Relaxed structures from a DFT study of the reaction N-H* + RuCp2 → N-Ru(C5H5)* + CpH (first ligand exchange) on β-Si3N4(0001) with 6.0 NH2 and 6.0 NH per nm²

They can include metastable forms and reference structures, such as a clean host or a free molecule. Learned potentials proposed many of the starting structures, and made any amorphous part.

A slab (C10H55N69RuSi45), relaxed in r2SCAN+rVV10 with the first 60 atoms held:
180
Lattice="13.1581 0 0 -6.5791 11.3953 0 0 0 27.5" pbc="T T F"
H 10.907 0.976 6
H 6.859 1.361 6
H 1.971 1.461 6
H 4.328 4.775 6
H 0.28 5.159 6
H 8.55 5.26 6
H -2.251 8.573 6
H 6.859 8.958 6
H 1.971 9.058 6
H 4.546 1.866 6.36
H -0.657 2.727 6.36
H 9.269 3.005 6.359
H -2.033 5.664 6.36
H 5.922 6.525 6.36
H 2.689 6.803 6.359
H 4.546 9.463 6.36
H -0.657 10.323 6.36
H -3.89 10.602 6.359
N 8.772 0 7.197
Si 10.487 0.212 7.197
Si 7.731 1.379 7.197
Si 1.52 2.207 7.197
N -0.203 2.392 7.197
N 4.609 2.426 7.197
N 8.752 2.779 7.197
N 2.193 3.798 7.197
Si 3.908 4.011 7.197
Si 1.152 5.177 7.197
Si 8.099 6.006 7.197
N -1.97 6.225 7.197
N 6.376 6.191 7.197
N 2.173 6.577 7.197
N -4.386 7.597 7.197
Si -2.672 7.809 7.197
Si 7.731 8.975 7.197
Si 1.52 9.804 7.197
N -0.203 9.989 7.197
N 4.609 10.023 7.197
N -4.406 10.375 7.197
N 4.386 0 8.649
N 10.985 1.02 8.649
N 1.97 1.372 8.649
N 6.783 1.406 8.649
Si 5.059 1.591 8.649
Si -1.152 2.42 8.649
Si 9.251 3.586 8.649
N -2.193 3.799 8.649
N 4.406 4.818 8.649
N 0.203 5.205 8.649
N 8.549 5.171 8.649
Si -1.52 5.389 8.649
Si 5.427 6.218 8.649
Si 2.672 7.384 8.649
N 4.386 7.597 8.649
N -2.173 8.617 8.649
N 1.97 8.969 8.649
N 6.782 9.003 8.649
Si 5.059 9.188 8.649
Si -1.152 10.017 8.649
Si -3.908 11.183 8.649
N 8.772 0 10.136
Si 10.493 0.201 10.104
Si 7.738 1.391 10.103
Si 1.505 2.207 10.102
N -0.219 2.391 10.094
N 4.617 2.413 10.093
N 8.761 2.792 10.095
N 2.192 3.798 10.132
Si 3.914 3.998 10.101
Si 1.159 5.189 10.102
Si 8.085 6.005 10.103
N -1.962 6.212 10.094
N 6.361 6.189 10.094
N 2.18 6.591 10.094
N -4.386 7.596 10.132
Si -2.665 7.798 10.102
Si 7.738 8.987 10.101
Si 1.506 9.804 10.104
N -0.219 9.989 10.095
N 4.617 10.01 10.093
N -4.398 10.388 10.094
N 4.387 -0.001 11.647
N 10.992 1.001 11.561
N 1.948 1.374 11.557
N 6.795 1.424 11.559
Si 5.074 1.587 11.553
Si -1.164 2.41 11.554
Si 9.248 3.599 11.557
N -2.192 3.799 11.646
N 4.41 4.801 11.555
N 0.215 5.22 11.555
N 8.53 5.172 11.557
Si -1.505 5.386 11.555
Si 5.416 6.206 11.555
Si 2.666 7.401 11.556
N 4.385 7.595 11.646
N -2.166 8.598 11.558
N 1.948 8.974 11.56
N 6.795 9.018 11.554
Si 5.074 9.181 11.552
Si -1.162 10.005 11.558
Si -3.911 11.198 11.555
N -0.158 2.433 12.935
N 4.537 2.45 12.926
N 8.768 2.715 12.938
N -2.017 6.249 12.938
N 6.422 6.219 12.937
N 2.176 6.518 12.934
N -0.158 10.019 12.942
N 4.547 10.038 12.932
N -4.399 10.318 12.936
Si 10.479 0.223 13.025
Si 7.721 1.365 13.027
Si 1.535 2.21 13.018
Si 3.89 4.028 13.016
Si 1.141 5.162 13.019
Si 8.116 6.005 13.021
Si -2.68 7.822 13.02
Si 7.728 8.956 13.014
Si 1.536 9.803 13.029
N 8.771 -0.001 13.206
N 2.188 3.8 13.187
N -4.385 7.594 13.183
H 4.109 1.816 13.601
H 9.515 2.68 13.63
H -0.491 3.122 13.609
H -2.433 5.615 13.621
H 2.932 6.474 13.617
H 6.083 6.899 13.618
H 4.109 9.399 13.594
H -3.64 10.268 13.615
H -0.497 10.699 13.623
N 10.969 1.094 14.438
N 6.678 1.337 14.399
N 2.09 1.372 14.424
H 5.976 2.065 14.423
N 4.34 4.926 14.425
N 0.141 5.095 14.428
N 8.673 5.171 14.429
N -2.242 8.723 14.428
N 6.714 8.899 14.409
N 2.099 8.951 14.421
H 1.793 0.414 14.545
H 11.951 1.343 14.453
H 5.322 5.127 14.549
H 6.043 9.648 14.508
H 8.356 4.221 14.563
H -0.524 5.843 14.565
H 1.792 7.999 14.551
H -1.264 8.933 14.565
H 10.714 0.631 15.303
H 7.115 1.229 15.302
H 2.026 1.897 15.284
H 3.925 4.585 15.281
H 0.636 4.876 15.28
H 8.602 5.706 15.283
H -2.68 8.408 15.283
H 7.179 8.698 15.284
H 2.162 9.456 15.294
H 8.655 0.122 15.748
H 4.47 8.727 15.973
C 8.665 0.201 16.826
H 6.107 10.724 16.789
C 4.656 9.026 16.993
H 10.067 1.911 17.176
C 5.523 10.077 17.428
H 0.682 9.975 17.476
C 9.424 1.146 17.584
C 1.356 10.776 17.741
Ru 3.492 10.517 18.083
H 3.392 7.594 18.158
C 4.086 8.421 18.154
C 5.488 10.118 18.856
C 9.17 0.902 18.968
C 1.672 11.208 19.065
C 4.599 9.094 19.305
H 6.039 10.8 19.485
H 9.594 1.449 19.796
H 1.282 10.788 19.979
H 4.359 8.868 20.332

A slab (C10H55N69RuSi45), relaxed in r2SCAN+rVV10 with the first 60 atoms held:
180
Lattice="13.1581 0 0 -6.5791 11.3953 0 0 0 27.5" pbc="T T F"
H 10.907 0.976 6
H 6.859 1.361 6
H 1.971 1.461 6
H 4.328 4.775 6
H 0.28 5.159 6
H 8.55 5.26 6
H -2.251 8.573 6
H 6.859 8.958 6
H 1.971 9.058 6
H 4.546 1.866 6.36
H -0.657 2.727 6.36
H 9.269 3.005 6.359
H -2.033 5.664 6.36
H 5.922 6.525 6.36
H 2.689 6.803 6.359
H 4.546 9.463 6.36
H -0.657 10.323 6.36
H -3.89 10.602 6.359
N 8.772 0 7.197
Si 10.487 0.212 7.197
Si 7.731 1.379 7.197
Si 1.52 2.207 7.197
N -0.203 2.392 7.197
N 4.609 2.426 7.197
N 8.752 2.779 7.197
N 2.193 3.798 7.197
Si 3.908 4.011 7.197
Si 1.152 5.177 7.197
Si 8.099 6.006 7.197
N -1.97 6.225 7.197
N 6.376 6.191 7.197
N 2.173 6.577 7.197
N -4.386 7.597 7.197
Si -2.672 7.809 7.197
Si 7.731 8.975 7.197
Si 1.52 9.804 7.197
N -0.203 9.989 7.197
N 4.609 10.023 7.197
N -4.406 10.375 7.197
N 4.386 0 8.649
N 10.985 1.02 8.649
N 1.97 1.372 8.649
N 6.783 1.406 8.649
Si 5.059 1.591 8.649
Si -1.152 2.42 8.649
Si 9.251 3.586 8.649
N -2.193 3.799 8.649
N 4.406 4.818 8.649
N 0.203 5.205 8.649
N 8.549 5.171 8.649
Si -1.52 5.389 8.649
Si 5.427 6.218 8.649
Si 2.672 7.384 8.649
N 4.386 7.597 8.649
N -2.173 8.617 8.649
N 1.97 8.969 8.649
N 6.782 9.003 8.649
Si 5.059 9.188 8.649
Si -1.152 10.017 8.649
Si -3.908 11.183 8.649
N 8.772 0 10.131
Si 10.493 0.2 10.101
Si 7.738 1.39 10.102
Si 1.506 2.208 10.102
N -0.219 2.392 10.094
N 4.617 2.412 10.094
N 8.759 2.792 10.094
N 2.193 3.798 10.131
Si 3.915 3.998 10.102
Si 1.16 5.189 10.102
Si 8.085 6.007 10.102
N -1.962 6.212 10.095
N 6.359 6.191 10.096
N 2.181 6.591 10.095
N -4.387 7.598 10.132
Si -2.665 7.797 10.102
Si 7.737 8.988 10.102
Si 1.506 9.804 10.101
N -0.219 9.988 10.094
N 4.617 10.009 10.095
N -4.399 10.389 10.095
N 10.99 1.005 11.553
N 1.951 1.375 11.556
N 6.795 1.417 11.555
Si 5.075 1.584 11.553
Si -1.163 2.41 11.555
Si 9.245 3.603 11.555
N -2.194 3.799 11.649
N 4.412 4.798 11.557
N 0.216 5.218 11.556
N 8.533 5.177 11.555
Si -1.504 5.386 11.556
Si 5.416 6.205 11.559
Si 2.666 7.401 11.558
N -2.167 8.598 11.557
N 1.951 8.974 11.556
N 6.795 9.018 11.558
Si 5.075 9.186 11.559
Si -1.163 10.004 11.556
Si -3.912 11.198 11.556
N -2.193 11.393 11.646
N 4.386 7.598 11.658
N -0.157 2.422 12.936
N 4.562 2.446 12.934
N 8.747 2.729 12.937
N 6.425 6.216 12.938
N -2.014 6.25 12.939
N 2.175 6.519 12.938
N -0.158 10.017 12.938
N 4.56 10.056 12.94
N -4.403 10.321 12.939
Si 10.474 0.236 13.017
Si 7.72 1.366 13.02
Si 1.538 2.207 13.02
Si 3.899 4.018 13.019
Si 1.144 5.157 13.019
Si 8.12 6.007 13.02
Si -2.679 7.823 13.021
Si 7.726 8.959 13.02
Si 1.536 9.811 13.019
N 8.771 0.004 13.187
N 2.194 3.796 13.182
N -4.383 7.597 13.186
H 4.154 1.814 13.622
H 9.504 2.686 13.618
H -0.493 3.104 13.615
H -2.429 5.617 13.621
H 2.941 6.456 13.609
H 6.092 6.896 13.62
H 4.115 9.426 13.608
H -3.646 10.28 13.621
H -0.5 10.691 13.622
N 10.909 1.154 14.412
N 6.721 1.296 14.429
N 2.094 1.376 14.429
N 4.341 4.913 14.42
N 0.147 5.089 14.429
N 8.68 5.176 14.429
N -2.238 8.724 14.429
N 6.716 8.889 14.42
N 2.106 8.967 14.409
H 1.811 8.01 14.535
H 6.014 9.608 14.523
H 1.779 0.427 14.57
H 11.88 1.386 14.554
H 6.059 2.045 14.572
H 8.36 4.229 14.573
H 5.312 5.135 14.576
H -0.52 5.835 14.566
H -1.258 8.927 14.565
H 10.451 0.895 15.273
H 7.213 1.068 15.281
H 2.048 1.916 15.282
H 3.864 4.683 15.279
H 0.641 4.869 15.282
H 8.636 5.717 15.281
H 4.381 7.635 15.344
H -2.672 8.403 15.283
H 7.19 8.713 15.295
H 2.157 9.476 15.28
C 4.318 7.364 16.385
H 5.497 10.975 16.358
H 2.123 7.499 16.824
H 6.45 6.954 16.926
H 2.902 11.106 17.109
C 5.414 7.007 17.227
C 3.125 7.294 17.169
C 5.109 10.767 17.344
C 3.737 10.835 17.74
Ru 4.457 8.798 18.014
C 4.903 6.728 18.533
C 3.486 6.905 18.496
H 6.946 10.251 18.514
C 5.876 10.384 18.487
C 3.658 10.495 19.126
H 2.808 6.768 19.324
H 5.483 6.433 19.393
C 4.98 10.217 19.587
H 2.757 10.459 19.72
H 5.255 9.933 20.591

A slab (C10H55N69RuSi45), relaxed in r2SCAN+rVV10 with the first 60 atoms held:
180
Lattice="13.1581 0 0 -6.5791 11.3953 0 0 0 27.5" pbc="T T F"
H 10.907 0.976 6
H 6.859 1.361 6
H 1.971 1.461 6
H 4.328 4.775 6
H 0.28 5.159 6
H 8.55 5.26 6
H -2.251 8.573 6
H 6.859 8.958 6
H 1.971 9.058 6
H 4.546 1.866 6.36
H -0.657 2.727 6.36
H 9.269 3.005 6.359
H -2.033 5.664 6.36
H 5.922 6.525 6.36
H 2.689 6.803 6.359
H 4.546 9.463 6.36
H -0.657 10.323 6.36
H -3.89 10.602 6.359
N 8.772 0 7.197
Si 10.487 0.212 7.197
Si 7.731 1.379 7.197
Si 1.52 2.207 7.197
N -0.203 2.392 7.197
N 4.609 2.426 7.197
N 8.752 2.779 7.197
N 2.193 3.798 7.197
Si 3.908 4.011 7.197
Si 1.152 5.177 7.197
Si 8.099 6.006 7.197
N -1.97 6.225 7.197
N 6.376 6.191 7.197
N 2.173 6.577 7.197
N -4.386 7.597 7.197
Si -2.672 7.809 7.197
Si 7.731 8.975 7.197
Si 1.52 9.804 7.197
N -0.203 9.989 7.197
N 4.609 10.023 7.197
N -4.406 10.375 7.197
N 4.386 0 8.649
N 10.985 1.02 8.649
N 1.97 1.372 8.649
N 6.783 1.406 8.649
Si 5.059 1.591 8.649
Si -1.152 2.42 8.649
Si 9.251 3.586 8.649
N -2.193 3.799 8.649
N 4.406 4.818 8.649
N 0.203 5.205 8.649
N 8.549 5.171 8.649
Si -1.52 5.389 8.649
Si 5.427 6.218 8.649
Si 2.672 7.384 8.649
N 4.386 7.597 8.649
N -2.173 8.617 8.649
N 1.97 8.969 8.649
N 6.782 9.003 8.649
Si 5.059 9.188 8.649
Si -1.152 10.017 8.649
Si -3.908 11.183 8.649
N 8.772 0 10.134
Si 10.493 0.2 10.103
Si 7.738 1.39 10.102
Si 1.505 2.207 10.102
N -0.219 2.391 10.095
N 4.618 2.413 10.095
N 8.759 2.792 10.095
N 2.193 3.798 10.132
Si 3.915 3.999 10.102
Si 1.159 5.188 10.102
Si 8.085 6.006 10.102
N -1.962 6.212 10.094
N 6.361 6.19 10.095
N 2.181 6.589 10.092
N -4.386 7.597 10.132
Si -2.664 7.798 10.102
Si 7.738 8.987 10.102
Si 1.505 9.804 10.101
N -0.219 9.989 10.094
N 4.618 10.01 10.095
N -4.398 10.388 10.094
N 4.386 0 11.646
N 10.991 1.001 11.559
N 1.951 1.374 11.556
N 6.796 1.421 11.558
Si 5.076 1.586 11.555
Si -1.164 2.408 11.557
Si 9.246 3.602 11.557
N -2.193 3.798 11.647
N 4.415 4.799 11.557
N 0.215 5.218 11.556
N 8.529 5.174 11.558
Si -1.505 5.385 11.556
Si 5.417 6.207 11.556
Si 2.669 7.399 11.552
N 4.387 7.597 11.647
N -2.166 8.599 11.557
N 1.948 8.97 11.554
N 6.795 9.017 11.557
Si 5.075 9.185 11.557
Si -1.163 10.007 11.556
Si -3.912 11.198 11.555
N -0.157 2.423 12.937
N 4.559 2.447 12.938
N 8.757 2.724 12.939
N -2.02 6.249 12.937
N 6.421 6.222 12.94
N 2.192 6.502 12.926
N -0.157 10.029 12.937
N 4.558 10.047 12.94
N -4.401 10.32 12.937
Si 10.478 0.228 13.025
Si 7.725 1.364 13.021
Si 1.536 2.205 13.02
Si 3.897 4.021 13.017
Si 1.145 5.153 13.018
Si 8.116 6.007 13.021
Si -2.68 7.823 13.02
Si 7.726 8.959 13.019
Si 1.538 9.807 13.018
N 8.772 0.001 13.192
N 2.194 3.792 13.184
N -4.385 7.596 13.187
H 4.133 1.814 13.615
H 9.516 2.676 13.618
H -0.495 3.1 13.621
H -2.439 5.615 13.618
H 2.963 6.438 13.591
H 6.082 6.901 13.621
H 4.119 9.411 13.607
H -3.644 10.276 13.619
H -0.491 10.714 13.614
N 10.922 1.132 14.427
N 6.718 1.305 14.426
N 2.095 1.373 14.429
N 4.338 4.921 14.431
N 0.146 5.098 14.426
N 8.677 5.174 14.428
H 1.832 7.95 14.398
N -2.234 8.726 14.425
N 2.101 8.925 14.381
N 6.72 8.902 14.427
H 6.04 2.047 14.53
H 5.321 5.127 14.547
H -0.532 5.839 14.539
H -1.258 8.959 14.538
H 6.064 9.664 14.53
H 1.782 0.421 14.559
H 11.9 1.351 14.551
H 8.373 4.221 14.561
H 10.504 0.818 15.292
H 7.218 1.145 15.289
H 2.015 1.907 15.283
H 3.939 4.549 15.283
H 0.644 4.927 15.29
H 8.621 5.707 15.284
H -2.646 8.4 15.288
H 7.223 8.729 15.286
H 2.011 9.339 15.298
H 2.767 6.658 16.146
H 4.391 9.815 16.233
H 0.341 7.823 16.395
H 2.031 11.103 16.47
C 2.254 6.873 17.072
C 0.975 7.5 17.207
C 3.901 10.073 17.16
C 2.641 10.739 17.286
Ru 2.494 8.746 18.158
C 2.747 6.599 18.385
C 4.377 9.788 18.476
H 3.689 6.13 18.623
C 0.682 7.614 18.6
H 5.303 9.29 18.72
C 2.338 10.86 18.677
H -0.212 8.04 19.028
H 1.459 11.323 19.097
C 1.777 7.057 19.329
C 3.413 10.273 19.412
H 1.855 6.989 20.403
H 3.485 10.21 20.487

A slab (C10H55N69RuSi45), relaxed in r2SCAN+rVV10 with the first 60 atoms held:
180
Lattice="13.1581 0 0 -6.5791 11.3953 0 0 0 27.5" pbc="T T F"
H 10.907 0.976 6
H 6.859 1.361 6
H 1.971 1.461 6
H 4.328 4.775 6
H 0.28 5.159 6
H 8.55 5.26 6
H -2.251 8.573 6
H 6.859 8.958 6
H 1.971 9.058 6
H 4.546 1.866 6.36
H -0.657 2.727 6.36
H 9.268 3.005 6.359
H -2.033 5.664 6.36
H 5.922 6.525 6.36
H 2.69 6.803 6.359
H 4.546 9.463 6.36
H -0.657 10.323 6.36
H -3.89 10.602 6.359
N 8.772 0 7.197
Si 10.487 0.212 7.197
Si 7.731 1.378 7.197
Si 1.52 2.207 7.197
N -0.203 2.392 7.197
N 4.609 2.426 7.197
N 8.752 2.779 7.197
N 2.193 3.798 7.197
Si 3.908 4.011 7.197
Si 1.152 5.177 7.197
Si 8.099 6.006 7.197
N -1.97 6.225 7.197
N 6.376 6.19 7.197
N 2.173 6.577 7.197
N -4.386 7.597 7.197
Si -2.672 7.809 7.197
Si 7.731 8.975 7.197
Si 1.52 9.804 7.197
N -0.203 9.989 7.197
N 4.609 10.023 7.197
N -4.406 10.375 7.197
N 4.386 0 8.649
N 10.985 1.02 8.649
N 1.97 1.372 8.649
N 6.782 1.406 8.649
Si 5.059 1.591 8.649
Si -1.152 2.42 8.649
Si 9.251 3.586 8.649
N -2.193 3.798 8.649
N 4.406 4.818 8.649
N 0.203 5.205 8.649
N 8.549 5.171 8.649
Si -1.52 5.39 8.649
Si 5.427 6.218 8.649
Si 2.672 7.384 8.649
N 4.386 7.597 8.649
N -2.173 8.617 8.649
N 1.97 8.969 8.649
N 6.782 9.003 8.649
Si 5.059 9.188 8.649
Si -1.152 10.017 8.649
Si -3.908 11.183 8.649
N 8.772 0 10.132
Si 10.493 0.201 10.102
Si 7.737 1.39 10.103
Si 1.506 2.207 10.103
N -0.219 2.392 10.095
N 4.617 2.413 10.095
N 8.759 2.792 10.095
N 2.193 3.798 10.131
Si 3.914 3.998 10.103
Si 1.159 5.188 10.102
Si 8.085 6.007 10.102
N -1.962 6.212 10.095
N 6.359 6.189 10.095
N 2.181 6.59 10.095
N -4.386 7.597 10.131
Si -2.665 7.798 10.102
Si 7.738 8.988 10.1
Si 1.506 9.805 10.102
N -0.219 9.989 10.096
N 4.616 10.01 10.094
N -4.398 10.389 10.095
N 10.989 1.005 11.556
N 1.95 1.375 11.558
N 6.793 1.419 11.557
Si 5.074 1.587 11.558
Si -1.163 2.41 11.556
Si 9.246 3.601 11.556
N -2.194 3.799 11.649
N 4.41 4.8 11.557
N 0.216 5.217 11.556
N 8.533 5.175 11.555
Si -1.503 5.386 11.556
Si 5.416 6.204 11.558
Si 2.667 7.399 11.557
N -2.167 8.599 11.557
N 1.951 8.972 11.557
N 6.794 9.018 11.551
Si 5.075 9.183 11.555
Si -1.164 10.005 11.557
Si -3.913 11.198 11.558
N 4.386 0 11.65
N 4.386 7.596 11.653
N -0.159 2.423 12.94
N 4.561 2.453 12.94
N 8.749 2.727 12.938
N 6.424 6.213 12.939
N -2.013 6.251 12.939
N 2.172 6.524 12.94
N -0.16 10.014 12.941
N 4.55 10.051 12.932
N -4.404 10.317 12.937
Si 10.471 0.231 13.017
Si 7.72 1.365 13.021
Si 1.536 2.207 13.023
Si 3.896 4.025 13.023
Si 1.143 5.16 13.02
Si 8.118 6.005 13.019
Si -2.68 7.823 13.019
Si 7.725 8.954 13.013
Si 1.535 9.807 13.018
N 8.768 0.001 13.185
N 2.191 3.797 13.184
N -4.383 7.593 13.181
H 4.147 1.82 13.624
H 9.501 2.687 13.625
H -0.491 3.113 13.614
H -2.428 5.616 13.619
H 2.933 6.47 13.618
H 6.095 6.911 13.607
H 4.112 9.419 13.602
H -3.648 10.272 13.621
H -0.498 10.695 13.621
N 10.912 1.134 14.424
N 6.721 1.293 14.43
N 2.092 1.371 14.429
N 4.332 4.936 14.423
N 0.143 5.089 14.428
N 8.681 5.179 14.43
N -2.245 8.722 14.432
N 6.697 8.872 14.386
N 2.102 8.975 14.427
H 11.885 1.381 14.536
H 5.989 9.583 14.488
H 1.785 0.417 14.555
H 6.054 2.039 14.568
H 8.363 4.235 14.593
H 5.307 5.156 14.56
H -0.521 5.837 14.566
H 1.78 8.026 14.564
H -1.266 8.928 14.567
H 10.504 0.803 15.287
H 7.217 1.077 15.283
H 2.024 1.896 15.29
H 3.888 4.657 15.286
H 0.639 4.871 15.282
H 8.686 5.729 15.277
H -2.671 8.381 15.283
H 7.11 8.645 15.28
H 2.033 9.515 15.279
H 4.33 7.997 15.669
H 6.174 11.19 16.117
H 6.535 6.617 16.359
C 4.619 7.726 16.673
H -4.758 9.842 16.812
C 5.79 6.997 17.042
C 6.435 10.872 17.115
C -5.548 10.147 17.483
C 3.889 8.012 17.866
H 2.953 8.548 17.924
Ru 5.847 8.961 18.002
C 5.677 11.112 18.301
H 11.318 0.247 18.359
C 5.784 6.833 18.462
C -5.581 9.939 18.896
H 6.532 6.318 19.046
C 4.607 7.462 18.973
C 6.383 10.536 19.403
H -4.83 9.428 19.48
H 4.312 7.51 20.009
H 6.07 10.552 20.435

A slab (H45N69Si45), relaxed in r2SCAN+rVV10 with the first 60 atoms held:
159
Lattice="13.1581 0 0 -6.5791 11.3953 0 0 0 27.5" pbc="T T F"
H 10.907 0.976 6
H 6.859 1.361 6
H 1.971 1.461 6
H 4.328 4.775 6
H 0.28 5.159 6
H 8.55 5.26 6
H -2.251 8.573 6
H 6.859 8.958 6
H 1.971 9.058 6
H 4.546 1.866 6.36
H -0.657 2.727 6.36
H 9.268 3.005 6.359
H -2.033 5.664 6.36
H 5.922 6.525 6.36
H 2.69 6.803 6.359
H 4.546 9.463 6.36
H -0.657 10.323 6.36
H -3.89 10.602 6.359
N 8.772 0 7.197
Si 10.487 0.212 7.197
Si 7.731 1.378 7.197
Si 1.52 2.207 7.197
N -0.203 2.392 7.197
N 4.609 2.426 7.197
N 8.752 2.779 7.197
N 2.193 3.798 7.197
Si 3.908 4.011 7.197
Si 1.152 5.177 7.197
Si 8.099 6.006 7.197
N -1.97 6.225 7.197
N 6.376 6.19 7.197
N 2.173 6.577 7.197
N -4.386 7.597 7.197
Si -2.672 7.809 7.197
Si 7.731 8.975 7.197
Si 1.52 9.804 7.197
N -0.203 9.989 7.197
N 4.609 10.023 7.197
N -4.406 10.375 7.197
N 4.386 0 8.649
N 10.985 1.02 8.649
N 1.97 1.372 8.649
N 6.782 1.406 8.649
Si 5.059 1.591 8.649
Si -1.152 2.42 8.649
Si 9.251 3.586 8.649
N -2.193 3.798 8.649
N 4.406 4.818 8.649
N 0.203 5.205 8.649
N 8.549 5.171 8.649
Si -1.52 5.39 8.649
Si 5.427 6.218 8.649
Si 2.672 7.384 8.649
N 4.386 7.597 8.649
N -2.173 8.617 8.649
N 1.97 8.969 8.649
N 6.782 9.003 8.649
Si 5.059 9.188 8.649
Si -1.152 10.017 8.649
Si -3.908 11.183 8.649
N 8.772 0 10.132
Si 10.493 0.201 10.102
Si 7.738 1.39 10.102
Si 1.506 2.208 10.102
N -0.219 2.392 10.095
N 4.617 2.413 10.095
N 8.759 2.792 10.095
N 2.193 3.798 10.131
Si 3.914 3.999 10.102
Si 1.159 5.189 10.102
Si 8.085 6.006 10.102
N -1.962 6.212 10.095
N 6.36 6.19 10.095
N 2.181 6.591 10.095
N -4.386 7.597 10.132
Si -2.665 7.797 10.102
Si 7.738 8.987 10.102
Si 1.506 9.805 10.102
N -0.219 9.989 10.095
N 4.617 10.01 10.095
N -4.399 10.389 10.095
N 4.386 0 11.649
N 10.99 1.003 11.556
N 1.953 1.376 11.556
N 6.795 1.42 11.556
Si 5.075 1.587 11.556
Si -1.163 2.408 11.556
Si 9.246 3.602 11.556
N -2.193 3.798 11.649
N 4.411 4.801 11.556
N 0.215 5.218 11.556
N 8.531 5.175 11.556
Si -1.504 5.385 11.556
Si 5.416 6.207 11.556
Si 2.667 7.4 11.557
N 4.386 7.597 11.65
N -2.168 8.6 11.556
N 1.952 8.973 11.556
N 6.795 9.016 11.557
Si 5.075 9.184 11.557
Si -1.163 10.005 11.556
Si -3.912 11.198 11.556
N -0.157 2.42 12.938
N 4.562 2.453 12.938
N 8.753 2.725 12.938
N 6.422 6.218 12.938
N -2.018 6.251 12.938
N 2.174 6.523 12.938
N -0.157 10.016 12.938
N 4.562 10.05 12.939
N -4.405 10.322 12.938
Si 10.476 0.227 13.019
Si 7.723 1.363 13.019
Si 1.537 2.209 13.019
Si 3.897 4.025 13.019
Si 1.144 5.161 13.019
Si 8.116 6.007 13.019
Si -2.682 7.824 13.019
Si 7.723 8.96 13.019
Si 1.537 9.806 13.019
N 8.772 0 13.184
N 2.193 3.799 13.184
N -4.386 7.597 13.184
H 4.146 1.82 13.621
H 9.511 2.679 13.619
H -0.496 3.099 13.62
H -2.436 5.618 13.62
H 2.93 6.479 13.621
H 6.082 6.896 13.62
H 4.146 9.417 13.621
H -3.649 10.277 13.62
H -0.497 10.693 13.62
N 10.915 1.131 14.426
N 6.722 1.292 14.427
N 2.099 1.377 14.427
N 4.337 4.927 14.427
N 0.142 5.091 14.427
N 8.677 5.175 14.427
N -2.242 8.725 14.427
N 6.723 8.889 14.428
N 2.098 8.974 14.427
H 1.786 0.426 14.56
H 11.894 1.341 14.561
H 6.055 2.039 14.562
H 8.366 4.224 14.559
H 5.317 5.133 14.56
H -0.526 5.837 14.557
H 1.785 8.023 14.562
H -1.262 8.93 14.561
H 6.056 9.636 14.563
H 10.48 0.815 15.282
H 7.216 1.077 15.281
H 2.032 1.912 15.282
H 3.907 4.603 15.282
H 0.638 4.883 15.282
H 8.611 5.709 15.282
H -2.673 8.401 15.282
H 7.219 8.676 15.281
H 2.037 9.51 15.282
